Relaxed point defects in Tl3NbS4 (Fdd2)

Each is one defect in a periodic cell, named by the atoms that it adds and removes. Nearby atoms may have rearranged, and its site needn't be the most stable one. Unless it was free, the lattice is the bulk crystal's, which may come from another functional.

One interstitial Nb atom (Nb17S64Tl48, charge +4, atomic moments summing to 0.8 μB), loosely relaxed in r2SCAN+rVV10:
129
Lattice="14.3222 0 -4.1861 0 -15.3318 4.1861 0 0 -16.7444" pbc="T T T"
S 12.411 -1.404 -18.892
S 11.951 -6.969 -17.911
S 12.831 -12.373 -16.978
Tl 11.352 -3.823 -17.038
Tl 14.298 -0.154 -16.815
S 9.045 -9.044 -16.718
S 9.412 -1.08 -16.73
Tl 7.591 -3.752 -16.394
Nb 10.737 -7.629 -16.102
S 4.853 -0.776 -15.82
S 14.275 -5.305 -15.339
S 4.604 -9.591 -15.11
S 9.817 -5.786 -15.062
Tl 4.266 -3.929 -14.961
Tl 10.135 -11.505 -14.919
S 12.692 -1.953 -14.767
S 12.077 -8.826 -14.676
Tl 7.195 -7.611 -14.681
S 2.365 -6.619 -14.647
Tl 13.918 -11.489 -14.372
Tl 0.401 -3.931 -14.3
Nb 10.768 -15.292 -14.021
Nb 3.588 -0.165 -14.033
Nb 13.857 -3.663 -13.826
S 7.168 -12.855 -13.356
S 7.155 -2.44 -13.345
S 11.744 -13.483 -12.981
S 2.675 -2.012 -12.996
Tl 13.942 -7.157 -12.917
Tl 4.027 -12.853 -12.791
S 8.74 -9.561 -12.679
S 5.553 -5.726 -12.653
Tl 10.267 -2.538 -12.742
Tl 0.191 -8.078 -12.647
Tl 3.921 -8.553 -12.412
Tl 10.429 -6.727 -12.316
S 1.804 -10.806 -12.181
S 12.569 -4.525 -12.14
Nb 7.592 -11.313 -11.763
Nb 6.716 -3.978 -11.751
Tl 3.123 -4.977 -10.812
S 8.685 -4.674 -10.767
S 5.645 -10.633 -10.73
Tl 11.014 -10.141 -10.75
Tl 7.182 -7.622 -10.576
S 1.897 -14.106 -10.537
S 12.434 -1.32 -10.469
Tl 7.301 -14.97 -10.403
Tl 7.049 -0.354 -10.369
Tl 10.963 -14.53 -10.275
Tl 3.323 -0.906 -10.265
S 8.938 -12.176 -10.109
S 5.412 -3.106 -10.074
S 2.337 -8.222 -9.74
S 12.026 -6.915 -9.514
Tl 3.041 -11.858 -8.951
S 12.807 -12.383 -8.655
Tl 11.296 -3.644 -8.697
S 1.504 -2.968 -8.657
S 4.893 -14.289 -8.386
S 9.129 -8.997 -8.428
S 5.291 -6.339 -8.412
Tl 0.009 -0.094 -8.405
S 9.414 -1.008 -8.343
Tl 6.819 -11.534 -8.091
Tl 14.206 -7.846 -7.965
Tl 7.628 -3.757 -8.05
Nb 3.526 -7.649 -7.943
Nb 10.765 -7.571 -7.735
S 9.526 -14.58 -7.418
S 4.822 -0.554 -7.442
S 0.32 -9.936 -7.006
S 9.736 -5.803 -6.697
Tl 10.122 -11.551 -6.57
S 4.051 -9.593 -6.648
Tl 4.295 -3.553 -6.59
S 1.507 -13.462 -6.484
S 12.691 -1.952 -6.398
S 12.208 -8.666 -6.251
Tl 7.241 -7.64 -6.261
S 2.071 -6.693 -6.332
Tl 0.379 -3.753 -5.915
Tl 13.901 -11.456 -5.711
Nb 10.77 -15.217 -5.626
Nb 1.988 -9 -5.605
Nb 0.391 -11.783 -5.517
Nb 13.841 -3.693 -5.486
S 7.062 -2.592 -5.061
S 7.157 -12.807 -5.033
S 2.641 -1.835 -4.654
S 11.716 -13.373 -4.601
Tl 4.171 -12.867 -4.403
Tl 10.255 -2.553 -4.385
S 8.854 -9.6 -4.333
Tl 14.273 -0.049 -4.267
S 5.453 -5.877 -4.235
Tl 14.221 -7.27 -3.98
S 1.772 -10.782 -3.925
Tl 10.489 -6.78 -3.903
S 12.519 -4.575 -3.853
Nb 7.597 -11.273 -3.433
Tl 4.016 -8.464 -3.413
Nb 6.667 -4.092 -3.413
S 0.058 -5.202 -2.93
S 14.319 -10.135 -2.845
S 5.597 -10.56 -2.437
S 8.655 -4.7 -2.415
Tl 11.169 -10.253 -2.217
Tl 3.133 -5.025 -2.181
S 1.867 -13.88 -2.11
Tl 7.398 -7.617 -2.086
Tl 7.041 -0.364 -1.966
Tl 7.323 -15.007 -1.871
Tl 11.001 -14.439 -1.837
S 8.869 -12.215 -1.797
S 5.411 -3.127 -1.773
Tl 3.324 -0.894 -1.848
Nb 3.545 -15.293 -1.453
S 2.329 -8.462 -1.145
S 1.45 -2.994 -0.26
Tl 2.986 -11.618 -0.188
S 5.319 -6.384 -0.117
Tl 0.001 -15.321 0.009
S 4.885 -14.21 0.055
Tl 6.774 -11.551 0.41
Nb 3.662 -7.772 0.605
S 9.506 -14.622 0.945
S 1.606 -13.429 2.01
Nb 0.462 -11.688 2.931

One interstitial Tl atom (Nb16S64Tl49, charge +3), loosely relaxed in r2SCAN+rVV10:
129
Lattice="14.3222 0 -4.1861 0 -15.3318 4.1861 0 0 -16.7444" pbc="T T T"
S 12.305 -1.423 -18.735
S 12.011 -7.204 -17.978
Tl 11.475 -4.273 -17.427
S 12.654 -12.251 -17.036
S 9.08 -9.229 -16.762
S 9.187 -1.07 -16.701
Tl 14.237 -15.307 -16.497
Tl 7.407 -3.826 -16.476
Nb 10.753 -7.803 -16.153
S 5.101 -0.846 -15.649
S 14.284 -5.187 -15.529
S 9.754 -5.958 -15.233
S 4.507 -9.564 -15.097
Tl 4.17 -3.972 -14.914
S 13.04 -1.704 -14.92
Tl 10.061 -11.521 -14.768
Tl 7.17 -7.734 -14.742
S 12.091 -8.812 -14.591
S 2.242 -6.607 -14.578
Tl 10.297 -2.872 -14.565
Tl 13.929 -11.455 -14.371
Tl 0.493 -3.805 -14.246
Nb 13.925 -3.588 -13.958
Nb 3.736 -0.1 -13.98
Nb 10.673 -15.306 -13.896
S 7.32 -12.859 -13.347
S 7.619 -2.432 -13.062
S 2.638 -1.87 -12.988
S 11.677 -13.489 -12.881
Tl 4.236 -12.793 -12.804
S 5.644 -5.714 -12.705
S 8.704 -9.504 -12.576
S 1.709 -10.976 -12.504
Tl 14.16 -7.24 -12.47
Tl 0.186 -8.093 -12.389
Tl 10.542 -6.795 -12.376
Tl 3.817 -8.582 -12.343
S 12.484 -4.345 -12.334
Nb 7.629 -11.33 -11.715
Nb 6.818 -4.054 -11.67
Tl 10.182 -2.557 -11.26
S 5.577 -10.8 -10.79
Tl 11.213 -10.203 -10.703
Tl 3.142 -5.069 -10.703
S 2.213 -13.952 -10.631
Tl 6.997 -7.757 -10.469
S 8.61 -4.931 -10.494
Tl 7.203 -0.306 -10.351
Tl 3.375 -0.868 -10.297
Tl 7.411 -14.946 -10.173
Tl 10.986 -14.478 -10.121
S 8.98 -12.157 -10.057
S 5.497 -3.04 -10.112
S 12.933 -1.08 -10.089
S 2.312 -8.314 -9.554
S 12.021 -6.833 -9.54
S 12.822 -12.387 -8.795
Tl 3.005 -11.524 -8.662
S 1.579 -3.099 -8.717
Tl 0.062 -15.147 -8.556
S 9.087 -8.962 -8.442
S 5.16 -6.175 -8.35
Tl 11.618 -3.932 -8.341
S 4.989 -14.323 -8.221
S 9.582 -0.919 -8.209
Tl 6.741 -11.553 -7.967
Tl 7.521 -3.724 -7.898
Nb 10.732 -7.515 -7.785
Nb 3.547 -7.687 -7.74
S 9.811 -14.398 -7.165
S 0.048 -10.119 -7.174
S 4.346 -0.803 -7.23
S 4.566 -9.499 -6.759
S 9.796 -5.688 -6.727
Tl 10.164 -11.245 -6.579
Tl 4.063 -4.001 -6.466
S 1.698 -13.393 -6.415
Tl 7.119 -7.645 -6.368
S 13.013 -1.626 -6.358
S 12.051 -8.602 -6.261
S 2.201 -6.64 -6.21
Tl 13.785 -11.369 -6.059
Tl 0.391 -3.944 -6.048
Nb 0.466 -11.657 -5.571
Nb 14.019 -3.531 -5.49
Nb 11.009 -15.069 -5.37
Nb 3.251 -0.04 -5.415
S 6.843 -12.841 -5.027
S 7.15 -2.409 -4.973
Tl 10.228 -2.448 -4.36
Tl 0.187 -15.284 -4.32
S 11.799 -13.242 -4.29
S 8.641 -9.593 -4.329
S 5.628 -5.776 -4.298
S 2.279 -1.818 -4.258
Tl 3.859 -12.866 -4.155
Tl 0.161 -7.983 -4.068
Tl 0.113 -0.087 -4.078
Tl 3.829 -8.569 -3.965
Tl 14.154 -7.283 -3.973
Tl 10.491 -6.808 -4.042
S 1.707 -10.775 -3.857
S 12.606 -4.432 -3.945
Nb 7.448 -11.338 -3.435
Nb 6.744 -3.994 -3.408
S 14.197 -10.324 -3.068
S 0.029 -5.043 -2.953
Tl 11.051 -10.34 -2.395
S 8.719 -4.62 -2.384
S 5.574 -10.602 -2.315
Tl 3.194 -5.189 -2.331
Tl 6.974 -14.965 -2.132
Tl 7.216 -7.704 -2.106
Tl 6.945 -0.332 -2.022
S 8.759 -12.343 -1.854
S 1.552 -13.908 -1.833
S 5.37 -3.142 -1.786
Tl 10.916 -14.484 -1.666
Tl 3.382 -0.808 -1.534
S 2.276 -8.362 -1.128
Tl 2.864 -11.376 -0.266
S 1.666 -3.032 -0.24
S 4.764 -14.244 0.048
S 5.224 -6.322 -0.043
Tl 6.741 -11.613 0.329
Nb 3.556 -7.725 0.647
S 9.479 -14.631 1.032
S 1.188 -13.855 1.888
Nb 0.253 -11.843 2.731

One interstitial Tl atom (Nb16S64Tl49, charge +1), loosely relaxed in r2SCAN+rVV10:
129
Lattice="14.3222 0 -4.1861 0 -15.3318 4.1861 0 0 -16.7444" pbc="T T T"
S 12.396 -1.417 -18.92
Tl 7.046 -0.325 -18.699
S 11.989 -6.982 -17.911
S 12.767 -12.375 -17.062
Tl 11.415 -3.825 -17.024
Tl 14.315 -0.021 -16.854
S 9.138 -9.101 -16.662
S 9.4 -1.105 -16.749
Tl 7.625 -3.792 -16.421
Nb 10.785 -7.629 -16.081
S 4.808 -0.698 -15.957
S 9.84 -5.79 -15.056
S 4.584 -9.515 -14.999
Tl 10.135 -11.506 -14.859
Tl 4.271 -3.847 -14.923
S 12.769 -1.858 -14.763
Tl 7.224 -7.647 -14.652
S 12.139 -8.785 -14.642
S 2.274 -6.554 -14.595
Tl 13.905 -11.495 -14.353
Tl 0.4 -3.872 -14.403
Nb 3.555 -0.067 -14.16
Nb 10.755 -15.313 -14.037
Nb 13.95 -3.625 -13.929
S 7.206 -2.527 -13.477
S 7.165 -12.799 -13.426
S 2.626 -1.885 -13.09
S 11.725 -13.506 -12.992
Tl 3.994 -12.765 -12.868
Tl 10.362 -2.577 -12.796
S 5.557 -5.803 -12.695
S 8.691 -9.466 -12.549
Tl 14.074 -7.41 -12.511
Tl 0.16 -8.014 -12.444
S 1.729 -10.791 -12.285
Tl 3.807 -8.556 -12.291
Tl 10.545 -6.804 -12.272
S 12.655 -4.557 -12.28
Nb 6.771 -4.057 -11.866
Nb 7.558 -11.297 -11.777
S 14.154 -10.273 -11.442
S 0.07 -5.131 -11.369
S 5.585 -10.685 -10.755
S 8.726 -4.75 -10.84
S 1.871 -13.988 -10.597
Tl 11.114 -10.21 -10.62
Tl 3.19 -5.157 -10.593
Tl 7.299 -14.996 -10.461
S 12.398 -1.364 -10.534
Tl 3.413 -0.743 -10.48
Tl 7.007 -7.732 -10.412
Tl 7.051 -0.296 -10.387
Tl 10.953 -14.481 -10.251
S 5.465 -3.103 -10.257
S 8.884 -12.232 -10.167
S 2.304 -8.399 -9.557
S 11.992 -6.978 -9.422
S 12.742 -12.4 -8.707
Tl 2.919 -11.665 -8.749
Tl 11.387 -3.808 -8.672
S 1.583 -2.927 -8.734
S 4.883 -14.269 -8.479
S 9.007 -9.038 -8.417
S 9.363 -1.067 -8.388
Tl 6.753 -11.609 -8.072
Tl 7.693 -3.883 -8.122
S 4.903 -6.173 -7.95
Nb 10.635 -7.588 -7.699
Nb 3.421 -7.905 -7.645
S 9.498 -14.614 -7.459
Tl 4.503 -2.7 -7.308
S 4.554 -9.695 -6.749
S 9.691 -5.74 -6.699
Tl 10.058 -11.439 -6.525
S 12.796 -1.866 -6.509
S 1.567 -13.451 -6.432
Tl 7.079 -7.787 -6.318
S 11.898 -8.683 -6.132
S 1.842 -7.197 -6.143
Tl 0.333 -3.703 -6.057
Tl 13.842 -11.364 -6.018
Nb 10.735 -15.275 -5.667
Nb 0.337 -11.705 -5.592
Nb 13.958 -3.62 -5.616
Tl 3.508 -4.988 -5.379
S 7.063 -2.632 -5.185
S 7.226 -12.758 -5.086
S 2.743 -1.567 -5
Tl 4.057 -12.432 -4.697
S 11.711 -13.458 -4.635
Tl 10.373 -2.562 -4.487
Tl 0.076 -15.284 -4.22
S 8.778 -9.517 -4.241
S 1.627 -10.69 -4.007
Tl 14.209 -7.334 -3.951
S 5.818 -6.053 -4.032
S 12.609 -4.574 -4.025
Tl 3.811 -8.646 -3.868
Tl 10.453 -6.737 -3.943
Tl 0.004 -8.027 -3.71
S 4.925 -15.221 -3.433
Nb 7.615 -11.298 -3.408
Nb 6.796 -4.054 -3.432
S 0.191 -5.071 -3.073
S 14.268 -10.21 -2.979
S 5.656 -10.621 -2.392
S 8.797 -4.505 -2.407
Tl 11.17 -10.209 -2.258
S 1.865 -13.587 -2.089
Tl 3.365 -0.913 -2.052
Tl 7.315 -7.742 -1.984
Tl 3.194 -5.174 -1.971
Tl 11.006 -14.457 -1.896
Tl 7.439 -14.981 -1.8
S 8.919 -12.227 -1.773
S 5.448 -3.141 -1.834
Nb 3.62 -14.919 -1.552
S 2.379 -8.35 -1.083
S 1.564 -2.95 -0.345
Tl 0.013 -15.249 -0.16
Tl 14.282 -15.327 -0.098
Tl 2.899 -11.391 -0.141
S 5.324 -6.298 0.037
S 4.898 -14.022 0.122
Tl 6.765 -11.472 0.356
Nb 3.641 -7.695 0.707
S 9.504 -14.601 0.94
S 1.553 -13.493 1.995
Nb 0.399 -11.712 2.843

S in place of one Nb atom (Nb15S65Tl48, charge +1), loosely relaxed in r2SCAN+rVV10:
128
Lattice="14.3222 0 -4.1861 0 -15.3318 4.1861 0 0 -16.7444" pbc="T T T"
S 12.46 -1.347 -18.837
S 11.959 -6.962 -17.885
S 12.81 -12.362 -17.006
Tl 11.4 -3.812 -17.026
S 9.015 -8.996 -16.746
S 9.419 -1.036 -16.719
Tl 14.28 -0.016 -16.727
Tl 7.6 -3.777 -16.416
Nb 10.703 -7.59 -16.094
S 4.785 -0.68 -15.778
S 4.518 -9.566 -15.059
S 9.781 -5.745 -15.066
Tl 10.097 -11.459 -14.956
Tl 4.215 -3.871 -14.954
Tl 7.141 -7.647 -14.656
S 2.238 -6.611 -14.678
S 12.673 -1.965 -14.713
S 12.053 -8.72 -14.623
Tl 13.921 -11.431 -14.337
Tl 0.45 -3.878 -14.344
Nb 10.769 -15.261 -14.026
Nb 3.517 -0.06 -13.992
Nb 13.903 -3.694 -13.868
S 7.146 -12.837 -13.387
S 7.197 -2.455 -13.371
S 11.71 -13.421 -13.01
S 2.621 -1.91 -12.958
Tl 4.003 -12.769 -12.708
S 8.797 -9.583 -12.671
S 5.52 -5.701 -12.675
Tl 10.339 -2.639 -12.683
Tl 0.105 -8.016 -12.44
Tl 3.798 -8.504 -12.327
Tl 14.168 -7.395 -12.344
Tl 10.466 -6.784 -12.329
S 1.755 -10.766 -12.226
S 12.646 -4.663 -12.208
Nb 7.617 -11.321 -11.778
Nb 6.693 -3.967 -11.768
S 0.039 -5.18 -11.322
S 5.659 -10.626 -10.774
Tl 11.105 -10.191 -10.663
S 8.632 -4.686 -10.749
Tl 7.138 -7.643 -10.557
Tl 3.167 -5.093 -10.644
S 1.822 -13.991 -10.45
S 12.491 -1.344 -10.503
Tl 7.086 -0.344 -10.4
Tl 7.252 -14.951 -10.338
Tl 10.983 -14.503 -10.317
Tl 3.309 -0.844 -10.224
S 8.946 -12.216 -10.134
S 5.367 -3.05 -10.13
S 2.306 -8.413 -9.496
S 11.964 -6.953 -9.521
S 13.122 -12.348 -8.848
Tl 2.977 -11.529 -8.674
Tl 11.382 -3.785 -8.654
S 1.532 -2.969 -8.68
S 9.029 -9.001 -8.416
S 5.269 -6.325 -8.423
S 9.438 -1.052 -8.405
Tl 0.06 -0.065 -8.423
S 4.835 -14.223 -8.328
Tl 6.754 -11.532 -8.057
Tl 7.57 -3.76 -8.037
Nb 3.596 -7.737 -7.744
Nb 10.703 -7.589 -7.737
S 9.57 -14.609 -7.464
S 4.807 -0.687 -7.442
S 0.17 -10.304 -6.883
S 4.547 -9.554 -6.699
S 9.782 -5.749 -6.704
Tl 4.227 -3.854 -6.568
Tl 10.06 -11.382 -6.497
S 12.669 -1.931 -6.384
S 1.542 -13.22 -6.308
S 12.049 -8.747 -6.281
Tl 7.146 -7.639 -6.302
S 2.231 -6.605 -6.284
Tl 13.896 -11.468 -5.866
Tl 0.447 -3.875 -5.93
Nb 10.809 -15.255 -5.671
Nb 3.553 -0.052 -5.646
S 0.531 -11.67 -5.478
Nb 13.876 -3.662 -5.505
S 7.196 -12.85 -5.016
S 7.159 -2.496 -5
S 11.725 -13.407 -4.635
S 2.642 -1.894 -4.611
Tl 4.13 -12.814 -4.344
S 8.796 -9.581 -4.291
S 5.506 -5.763 -4.284
Tl 10.317 -2.583 -4.347
Tl 0.014 -0.018 -4.17
Tl 14.308 -0.009 -4.248
Tl 0.088 -8.037 -4.065
Tl 14.197 -7.334 -4.096
S 1.656 -10.88 -4.004
Tl 3.77 -8.49 -4.017
Tl 10.51 -6.787 -3.957
S 12.592 -4.56 -3.837
Nb 7.6 -11.317 -3.404
Nb 6.706 -4.025 -3.397
S 14.287 -10.174 -2.92
S 0.004 -5.196 -2.921
S 5.606 -10.655 -2.445
S 8.661 -4.721 -2.392
Tl 11.148 -10.215 -2.225
Tl 3.146 -5.09 -2.247
S 1.867 -13.975 -2.107
Tl 7.147 -7.655 -2.148
Tl 7.292 -14.991 -1.987
Tl 7.046 -0.347 -1.989
Tl 10.977 -14.446 -1.884
Tl 3.368 -0.863 -1.867
S 8.888 -12.211 -1.738
S 5.416 -3.121 -1.738
S 2.334 -8.459 -1.176
S 1.51 -2.945 -0.327
Tl 2.95 -11.583 -0.219
S 4.909 -14.243 -0.003
S 5.271 -6.347 -0.029
Tl 6.71 -11.526 0.331
Nb 3.582 -7.761 0.607
S 9.517 -14.639 0.923
S 1.622 -13.423 2.013
Nb 0.435 -11.678 2.89

S in place of one Nb atom (Nb15S65Tl48, charge -1), loosely relaxed in r2SCAN+rVV10:
128
Lattice="14.3222 0 -4.1861 0 -15.3318 4.1861 0 0 -16.7444" pbc="T T T"
S 12.633 -1.255 -18.687
S 11.933 -6.996 -17.893
S 12.806 -12.396 -17.049
Tl 11.426 -3.756 -17.005
S 9.408 -1.149 -16.824
S 9.03 -9.042 -16.726
Tl 7.59 -3.844 -16.402
Nb 10.709 -7.62 -16.082
S 4.739 -0.773 -15.744
S 4.487 -9.6 -15.129
S 9.785 -5.788 -15.037
Tl 10.114 -11.455 -14.887
Tl 4.186 -3.903 -14.904
Tl 7.142 -7.667 -14.675
S 2.214 -6.647 -14.679
S 12.689 -1.945 -14.745
S 12.087 -8.739 -14.626
Tl 13.866 -11.505 -14.291
Tl 0.473 -3.855 -14.31
Nb 3.501 -0.076 -13.965
Nb 10.842 -15.257 -13.941
Nb 13.898 -3.673 -13.872
S 7.216 -2.505 -13.431
S 7.122 -12.881 -13.345
S 2.577 -1.893 -12.892
S 11.637 -13.398 -12.84
Tl 3.976 -12.772 -12.667
S 8.754 -9.578 -12.703
S 5.532 -5.728 -12.68
Tl 10.333 -2.631 -12.735
Tl 0.108 -8.012 -12.465
Tl 3.819 -8.516 -12.385
Tl 14.182 -7.448 -12.288
Tl 10.503 -6.906 -12.272
S 1.728 -10.751 -12.19
S 12.621 -4.66 -12.241
Nb 7.608 -11.314 -11.775
Nb 6.725 -3.989 -11.8
S 0.016 -5.158 -11.337
S 5.667 -10.569 -10.791
S 8.662 -4.699 -10.765
Tl 3.113 -5.013 -10.707
S 12.477 -1.243 -10.596
S 1.81 -14.01 -10.468
Tl 11.518 -10.514 -10.51
Tl 7.154 -7.672 -10.548
Tl 7.256 -14.989 -10.412
S 5.398 -3.046 -10.192
Tl 6.959 -0.325 -10.183
S 8.882 -12.214 -10.103
Tl 3.233 -0.8 -10.139
Tl 10.876 -14.447 -10.031
S 2.316 -8.162 -9.594
S 12.048 -6.939 -9.532
Tl 3.024 -11.287 -8.949
Tl 11.41 -3.818 -8.679
S 1.535 -2.998 -8.684
Tl 14.088 -14.911 -8.507
S 12.344 -12.44 -8.473
S 9.062 -8.95 -8.494
S 4.916 -14.28 -8.379
S 5.274 -6.181 -8.395
S 9.472 -1.102 -8.323
Tl 0.03 -15.134 -8.156
Tl 7.558 -3.763 -8.058
Tl 6.76 -11.547 -7.991
Nb 3.594 -7.599 -7.784
Nb 10.735 -7.574 -7.782
S 9.323 -14.719 -7.384
S 4.72 -0.846 -7.355
S 0.349 -10.377 -7.029
Tl 10.093 -11.65 -6.855
S 4.565 -9.448 -6.84
S 9.816 -5.723 -6.742
S 2.37 -12.998 -6.569
Tl 4.169 -3.908 -6.493
Tl 7.213 -7.653 -6.364
S 12.661 -1.981 -6.372
S 12.043 -8.733 -6.304
Tl 13.778 -11.513 -6.218
S 2.255 -6.551 -6.237
Tl 0.387 -3.833 -5.973
Nb 10.721 -15.276 -5.671
S 0.918 -11.835 -5.697
Nb 3.449 -0.112 -5.61
Nb 13.892 -3.689 -5.485
S 7.04 -12.789 -4.976
S 7.282 -2.477 -4.986
S 11.592 -13.417 -4.643
S 2.554 -1.912 -4.503
S 5.59 -5.768 -4.294
Tl 10.374 -2.55 -4.254
S 8.725 -9.517 -4.242
Tl 14.246 -15.299 -4.145
S 1.758 -10.884 -4.086
Tl 3.805 -8.564 -4.075
Tl 0.108 -8.122 -4.063
Tl 14.155 -7.356 -4.129
Tl 4.124 -12.839 -4.035
Tl 10.526 -6.791 -3.998
S 12.618 -4.552 -3.789
Nb 7.578 -11.28 -3.377
Nb 6.77 -4.022 -3.408
S 14.312 -10.16 -2.896
S 0.012 -5.244 -2.88
S 8.703 -4.729 -2.379
S 5.646 -10.577 -2.327
Tl 11.145 -10.234 -2.291
Tl 3.167 -5.096 -2.289
S 1.733 -14.074 -2.098
Tl 7.152 -7.681 -2.133
Tl 7.128 -0.356 -2.073
Tl 7.187 -14.974 -2.002
Tl 10.959 -14.464 -1.912
S 5.462 -3.105 -1.77
Tl 3.389 -0.84 -1.831
S 8.882 -12.227 -1.746
S 2.319 -8.392 -1.23
Tl 2.777 -11.563 -0.291
S 1.534 -2.96 -0.331
Tl 0.001 -0.008 -0.066
S 4.831 -14.253 -0.032
S 5.22 -6.313 -0.023
Tl 6.713 -11.555 0.362
Nb 3.56 -7.764 0.585
S 9.655 -14.601 0.972
S 1.657 -13.396 2.015
Nb 0.438 -11.67 2.898

S in place of one Nb atom (Nb15S65Tl48, charge -3), relaxed in r2SCAN+rVV10:
128
Lattice="14.3222 0 -4.1861 0 -15.3318 4.1861 0 0 -16.7444" pbc="T T T"
S 12.597 -1.337 -18.749
Tl 7.043 -0.309 -18.708
S 12.019 -7.024 -17.978
S 12.772 -12.365 -16.97
Tl 11.44 -3.785 -17.01
S 9.16 -9.099 -16.865
S 9.584 -1.105 -16.625
Tl 7.622 -3.783 -16.412
Nb 10.783 -7.645 -16.177
S 4.702 -0.623 -15.986
S 14.254 -5.281 -15.491
S 9.79 -5.823 -15.169
Tl 4.254 -3.76 -15.068
S 4.542 -9.571 -14.989
Tl 10.121 -11.535 -14.901
S 12.805 -1.956 -14.799
S 12.136 -8.727 -14.673
Tl 7.211 -7.855 -14.714
S 2.286 -6.576 -14.656
Tl 13.91 -11.451 -14.282
Tl 0.417 -3.888 -14.326
Nb 3.553 -0.053 -14.103
Nb 10.904 -15.273 -13.896
Nb 13.919 -3.717 -13.894
S 7.197 -2.434 -13.505
S 7.345 -12.853 -13.23
Tl 4.181 -12.888 -13.086
S 2.696 -1.93 -13.082
S 5.687 -5.795 -12.859
S 11.781 -13.418 -12.842
Tl 10.401 -2.453 -12.768
S 8.918 -9.583 -12.579
Tl 0.178 -8.079 -12.524
Tl 14.205 -7.268 -12.438
Tl 10.52 -6.726 -12.385
Tl 3.856 -8.56 -12.276
S 1.785 -10.815 -12.179
S 12.557 -4.49 -12.216
Nb 6.78 -4.015 -11.936
Nb 7.718 -11.289 -11.645
S 14.257 -10.097 -11.342
Tl 3.164 -5.212 -10.791
S 8.723 -4.591 -10.827
S 5.762 -10.542 -10.681
Tl 7.202 -7.642 -10.564
Tl 7.266 -14.945 -10.528
Tl 11.221 -10.161 -10.516
S 12.363 -1.233 -10.541
S 1.822 -13.993 -10.446
S 5.354 -3.195 -10.368
Tl 6.963 -0.307 -10.344
Tl 11.094 -14.482 -10.089
Tl 3.243 -0.941 -10.145
S 9.004 -12.208 -9.999
S 2.282 -8.416 -9.521
S 11.845 -6.801 -9.502
Tl 3.072 -11.636 -8.775
S 1.639 -3.221 -8.769
S 12.841 -12.285 -8.718
Tl 11.335 -3.603 -8.672
S 4.96 -14.255 -8.488
S 5.241 -6.405 -8.461
S 8.945 -8.929 -8.349
S 9.379 -0.958 -8.313
Tl 0.138 -15.305 -8.239
Tl 14.3 -7.917 -8.232
Tl 7.493 -3.607 -8.111
Tl 6.812 -11.589 -7.876
Nb 3.575 -7.812 -7.751
S 4.973 -1.307 -7.779
Nb 10.558 -7.417 -7.727
S 9.437 -14.453 -7.337
S 4.523 -9.632 -6.718
S 9.595 -5.605 -6.689
S 3.434 -0.396 -6.718
Tl 10.315 -11.302 -6.582
Tl 4.215 -4.066 -6.625
S 1.757 -13.272 -6.309
S 2.265 -6.669 -6.253
S 12.618 -1.983 -6.271
S 11.919 -8.488 -6.243
Tl 7.074 -7.671 -6.229
Tl 0.476 -3.793 -5.993
Tl 13.916 -11.377 -5.88
Nb 10.727 -15.148 -5.595
Nb 0.474 -11.558 -5.518
Nb 13.861 -3.71 -5.464
S 2.689 -1.704 -5.301
S 7.27 -2.452 -4.969
S 6.653 -12.908 -4.918
S 11.673 -13.345 -4.53
S 8.667 -9.757 -4.34
S 5.526 -5.711 -4.234
Tl 10.356 -2.579 -4.198
Tl 0.137 0.001 -4.222
Tl 0.283 -15.121 -3.991
Tl 14.261 -7.377 -4.044
Tl 10.386 -6.821 -3.953
S 1.686 -10.538 -3.87
Tl 3.896 -8.561 -3.942
Tl 3.605 -12.819 -3.764
S 12.563 -4.68 -3.838
Nb 7.442 -11.443 -3.379
Nb 6.728 -3.967 -3.374
S 0.095 -5.115 -2.963
S 14.263 -10.16 -2.822
Tl 3.338 -0.767 -2.524
Tl 11.06 -10.447 -2.33
S 8.66 -4.696 -2.347
S 5.653 -10.582 -2.216
Tl 7.187 -7.76 -2.158
Tl 3.217 -5.125 -2.148
Tl 10.889 -14.54 -1.86
S 1.252 -13.586 -1.867
S 8.774 -12.423 -1.797
S 5.406 -3.058 -1.75
Tl 6.598 -14.913 -1.725
S 2.416 -8.357 -1.136
S 1.465 -2.976 -0.255
Tl 3.045 -11.917 -0.193
Tl 0.062 -0.069 -0.117
S 5.378 -6.387 -0.005
Tl 6.752 -11.659 0.563
S 5.074 -13.979 0.734
Nb 3.657 -7.75 0.667
S 9.635 -14.646 1.065
S 1.539 -13.461 2.076
Nb 0.413 -11.686 2.959
